Relaxed point defects in Ni5AlFe3 (Cmmm)

Each is one defect in a periodic cell, named by the atoms that it adds and removes. Nearby atoms may have rearranged, and its site needn't be the most stable one. Unless it was free, the lattice is the bulk crystal's, which may come from another functional.

One interstitial H atom (Al6Fe18HNi30, net moment 66.7 μB), relaxed in r2SCAN with the lattice free:
55
Lattice="-5.3561 -5.366 0 -5.3561 5.3661 0 -10.7123 0 -10.55" pbc="T T T"
Fe -17.822 -3.593 -10.537
Fe -14.347 -3.593 -10.537
Fe -16.085 -1.855 -10.536
Al -17.873 -0.021 -10.525
Al -14.296 -0.021 -10.525
Ni -10.728 -0.015 -10.536
Fe -16.085 1.838 -10.463
Fe -17.825 3.561 -10.526
Fe -14.344 3.561 -10.526
Ni -12.524 -3.566 -8.768
Ni -14.299 -1.833 -8.775
Ni -10.728 -1.767 -8.761
Ni -16.085 -0.02 -8.776
Ni -12.475 -0.014 -8.775
Ni -8.982 -0.014 -8.775
Ni -10.728 1.741 -8.782
Ni -14.289 1.8 -8.768
Ni -12.514 3.533 -8.775
Fe -10.728 -3.546 -7.024
Fe -12.472 -1.802 -7.024
Fe -8.985 -1.802 -7.024
Al -14.303 -0.016 -7.024
Ni -10.728 -0.011 -7.024
Al -7.153 -0.016 -7.024
Fe -12.461 1.772 -7.024
Fe -8.996 1.772 -7.024
Fe -10.728 3.512 -7.024
Ni -8.933 -3.566 -5.28
Ni -10.728 -1.767 -5.286
Ni -12.475 -0.014 -5.272
Ni -8.982 -0.014 -5.272
Ni -5.372 -0.02 -5.272
Ni -10.728 1.741 -5.265
Ni -7.168 1.8 -5.28
Ni -12.514 3.533 -5.273
Ni -8.942 3.533 -5.273
Fe -10.728 -3.529 -3.585
Fe -12.468 -1.806 -3.521
Fe -8.988 -1.806 -3.521
Ni -10.728 -0.015 -3.512
Al -7.161 -0.021 -3.523
Fe -12.466 1.773 -3.51
Fe -8.991 1.773 -3.51
Fe -10.728 3.511 -3.512
Al -8.94 5.345 -3.523
Ni -7.165 -1.832 -1.749
Ni -8.981 -0.021 -1.749
Ni -5.372 -0.038 -1.749
Ni -10.728 1.739 -1.749
H -5.372 1.682 -1.749
Ni -7.172 1.793 -1.749
Ni -3.573 1.793 -1.749
Ni -8.936 3.534 -1.749
Ni -5.372 3.6 -1.749
Ni -7.12 5.345 -1.749
